Relaxed structures from a DFT study of the reaction Si-CH3 + HCl → Si-Cl + CH4 of one molecule with one Si-CH3 bond in hydrogenated amorphous silicon carbonitride (SiCN:H) with 39% H (modelled as Si36N22C28H54)

They can include metastable forms, forms that only their symmetry keeps from distorting, and reference structures, such as a clean host or a free molecule. Many lattices were held, and may come from another functional. Learned potentials proposed many of the starting structures, and made any amorphous part.

A cell of the film after the reaction, with the volatile product taken out (27 C, 1 Cl, 51 H, 22 N and 36 Si atoms), relaxed in r2SCAN+rVV10:
137
Lattice="11.2074 -0.1609 0 -0.1613 11.5685 -0.4409 -0.002 -0.445 11.0987" pbc="T T T"
C 5.555 8.246 -0.164
C 1.007 7.868 -0.106
Si 3.737 2.041 0.071
H 0.104 8.42 0.194
N 3.34 3.726 0.315
N 8.134 6.721 0.279
N 6.542 10.851 0.315
C 5.633 2.287 0.436
Si 4.664 6.755 0.498
Si 7.46 5.165 0.642
N 5.71 5.359 0.795
H 1.538 7.526 0.777
H 10.073 10.565 0.795
H 6.306 0.204 0.859
N 9.067 10.48 0.906
Si 2.875 10.923 0.936
H 8.566 7.203 1.064
Si 5.813 9.545 1.096
Si 4.88 3.89 1.165
H 5.903 1.712 1.332
N 3.201 1.09 1.417
H 0.643 11.098 1.504
H 3.032 7.986 1.836
N 4.309 10.132 1.759
H 0.329 2.081 2.016
C 3.689 7.138 2.022
N 7.078 9.005 2.132
C 1.442 10.61 2.067
H 1.185 9.547 2.17
H 9.2 4.523 2.317
C 8.106 4.574 2.292
H 3.074 6.263 2.258
H 7.732 3.564 2.515
Si 8.576 9.79 2.451
H 0.401 4.634 2.641
H 6.921 8.157 2.673
H 10.48 11.006 2.69
H 9.554 8.712 2.77
C 4.275 3.52 2.866
H 4.296 7.389 2.889
Si 3.498 1.822 3.025
H 3.548 4.303 3.111
H 7.78 5.23 3.109
H 5.769 1.15 3.412
Si 4.491 10.627 3.429
Si 0.47 2.414 3.459
N 0.541 4.142 3.517
H 5.054 3.554 3.629
Si 1.612 11.287 3.815
C 4.817 0.866 3.882
H 1.301 7.125 3.853
H 5.813 7.354 3.947
N 8.506 10.765 3.997
C 2.013 1.64 4.186
H 3.895 6.008 4.239
H 9.454 2.14 4.258
N 3.002 10.422 4.345
N 10.329 1.635 4.393
N 5.844 9.989 4.389
Si 10.244 -0.1 4.456
H 7.203 1.819 4.772
C 1.372 6.728 4.877
N 0.252 11.041 4.925
H 5.173 4.598 5.018
Si 0.653 5.01 4.981
Si 5.774 8.365 5.041
Si 7.152 10.989 5.107
Si 3.199 6.696 5.323
H 8.225 8.098 5.398
H 0.797 7.408 5.517
Si 5.035 1.185 5.699
C 6.893 1.272 5.672
Cl 9.944 5.076 5.789
Si 2.255 2.428 5.94
C 4.069 8.284 5.867
N 1.593 4.057 6.043
C 7.355 7.859 6.026
Si 3.437 10.08 5.977
H 7.334 4.456 6.114
H 7.298 6.766 6.122
Si 4.915 4.285 6.44
C 4.062 2.553 6.527
H 9.562 1.852 6.665
N 4.715 -0.183 6.805
C 3.711 5.713 6.932
H 0.213 2.071 6.974
C 6.743 4.061 6.951
C 7.329 10.566 7
Si 0.773 -0.223 7.076
C 1.166 1.581 7.222
Si 7.268 2.26 7.208
C 2.096 10.329 7.245
H 1.653 9.34 7.399
Si 2.097 4.928 7.477
Si 4.227 7.412 7.494
H 10.173 9.628 7.524
C 9.015 1.789 7.612
H 1.118 6.025 7.714
Si 7.225 8.773 7.651
C 10.367 10.691 7.732
H 7.016 4.662 7.826
Si 5.889 -0.261 8.1
N 5.706 8.04 8.126
Si 8.872 0.037 8.309
Si 4.485 2.184 8.359
H 9.54 2.399 8.356
C 6.184 1.508 8.546
H 10.81 10.697 8.745
H 0.733 8.692 8.817
Si 1.614 2.169 8.914
N 2.068 3.867 8.861
N 3.299 8.027 8.873
Si 2.99 10.932 8.857
N 4.682 3.768 9.032
C 4.802 10.5 9.067
H 6.975 6.144 9.245
H 9.157 8.49 9.317
C 3.167 1.228 9.434
H 5.602 4.01 9.386
C 8.083 8.722 9.414
H 7.993 3.978 9.457
Si 4.838 8.691 9.462
H 3.314 6.524 9.744
Si 1.862 8.519 9.757
H 0.496 1.968 9.882
Si 3.331 4.231 9.993
C 8.404 0.36 10.145
Si 7.015 1.774 10.218
Si 7.243 7.225 10.228
H 5.188 -0.451 10.38
C 7.935 3.446 10.416
H 0.667 6.535 10.444
N 2.407 10.077 10.37
N 3.472 5.819 10.468
H 9.312 0.826 10.57
H 8.99 3.216 10.643
Si 8.037 10.291 10.609

A cell of the film after the reaction, with the volatile product taken out (27 C, 1 Cl, 51 H, 22 N and 36 Si atoms), relaxed in r2SCAN+rVV10:
137
Lattice="11.2074 -0.1609 0 -0.1613 11.5685 -0.4409 -0.002 -0.445 11.0987" pbc="T T T"
C 5.558 8.251 -0.163
C 1.013 7.871 -0.104
Si 3.742 2.046 0.071
H 0.103 8.415 0.189
N 3.346 3.731 0.316
N 8.139 6.725 0.28
N 6.553 10.861 0.334
C 5.639 2.291 0.434
Si 4.668 6.759 0.498
Si 7.465 5.167 0.636
H 6.283 0.202 0.826
N 5.716 5.362 0.793
H 1.542 7.538 0.783
H 10.082 10.508 0.781
N 9.074 10.466 0.901
Si 2.875 10.929 0.935
H 8.562 7.208 1.068
Si 5.814 9.549 1.098
Si 4.886 3.894 1.165
H 5.914 1.716 1.329
N 3.207 1.095 1.416
H 0.651 11.146 1.507
H 3.038 7.99 1.841
N 4.308 10.135 1.757
H 0.348 2.104 2.006
C 3.693 7.138 2.022
N 7.077 9.004 2.133
C 1.438 10.631 2.064
H 1.155 9.574 2.156
H 9.21 4.491 2.289
C 8.116 4.554 2.276
H 3.075 6.263 2.252
H 7.734 3.543 2.483
Si 8.577 9.786 2.452
H 0.412 4.643 2.647
H 6.919 8.154 2.67
H 10.471 10.956 2.693
H 9.546 8.698 2.771
C 4.283 3.524 2.866
H 4.3 7.381 2.891
Si 3.502 1.828 3.025
H 3.558 4.31 3.112
H 7.805 5.198 3.108
H 5.77 1.149 3.41
Si 4.491 10.63 3.428
Si 0.474 2.42 3.454
N 0.532 4.148 3.525
H 5.063 3.557 3.628
Si 1.616 11.295 3.816
C 4.818 0.868 3.881
H 1.285 7.136 3.869
H 5.809 7.353 3.948
N 8.504 10.76 3.999
C 2.016 1.648 4.186
H 9.448 2.112 4.209
H 3.876 6.008 4.238
N 3.002 10.425 4.344
Si 10.246 -0.114 4.45
N 10.327 1.62 4.364
N 5.842 9.989 4.388
H 7.203 1.819 4.768
C 1.361 6.734 4.89
N 0.256 11.044 4.925
H 5.169 4.608 5.017
Si 0.647 5.013 4.99
Si 5.772 8.366 5.04
Si 7.151 10.99 5.107
Si 3.191 6.7 5.327
H 8.223 8.101 5.395
H 0.788 7.409 5.537
Si 5.037 1.187 5.697
C 6.894 1.272 5.669
Cl 9.942 5.068 5.811
Si 2.257 2.434 5.941
C 4.068 8.287 5.868
N 1.594 4.061 6.048
C 7.354 7.862 6.024
Si 3.437 10.083 5.977
H 7.333 4.456 6.104
H 7.299 6.768 6.119
Si 4.915 4.29 6.438
C 4.064 2.557 6.526
H 9.561 1.849 6.657
N 4.716 -0.18 6.804
C 6.745 4.064 6.945
C 3.711 5.717 6.935
H 0.214 2.076 6.977
C 7.329 10.568 6.999
Si 0.774 -0.218 7.076
C 1.168 1.585 7.222
Si 7.269 2.262 7.204
C 2.097 10.333 7.246
H 1.654 9.345 7.401
Si 2.099 4.931 7.482
Si 4.228 7.417 7.495
H 10.173 9.631 7.519
C 9.017 1.79 7.606
Si 7.226 8.775 7.649
H 1.121 6.029 7.721
C 10.368 10.693 7.73
H 7.022 4.667 7.816
Si 5.891 -0.258 8.098
N 5.707 8.043 8.125
Si 8.873 0.04 8.307
H 9.546 2.402 8.346
Si 4.487 2.188 8.357
C 6.186 1.511 8.542
H 10.809 10.696 8.743
H 0.735 8.693 8.819
Si 1.618 2.171 8.915
N 2.071 3.87 8.864
N 3.301 8.032 8.874
Si 2.992 10.936 8.857
N 4.686 3.772 9.03
C 4.806 10.504 9.069
H 6.979 6.148 9.245
H 9.159 8.495 9.317
C 3.171 1.232 9.434
H 5.607 4.013 9.383
H 7.992 3.982 9.444
C 8.084 8.726 9.412
Si 4.841 8.694 9.462
H 3.318 6.529 9.744
Si 1.864 8.523 9.759
H 0.5 1.972 9.883
Si 3.336 4.235 9.993
C 8.405 0.362 10.144
Si 7.018 1.779 10.213
Si 7.246 7.229 10.229
H 5.189 -0.443 10.379
C 7.937 3.452 10.405
H 0.683 6.532 10.449
N 2.407 10.083 10.369
N 3.477 5.823 10.467
H 9.312 0.829 10.569
H 8.993 3.223 10.629
Si 8.04 10.294 10.611
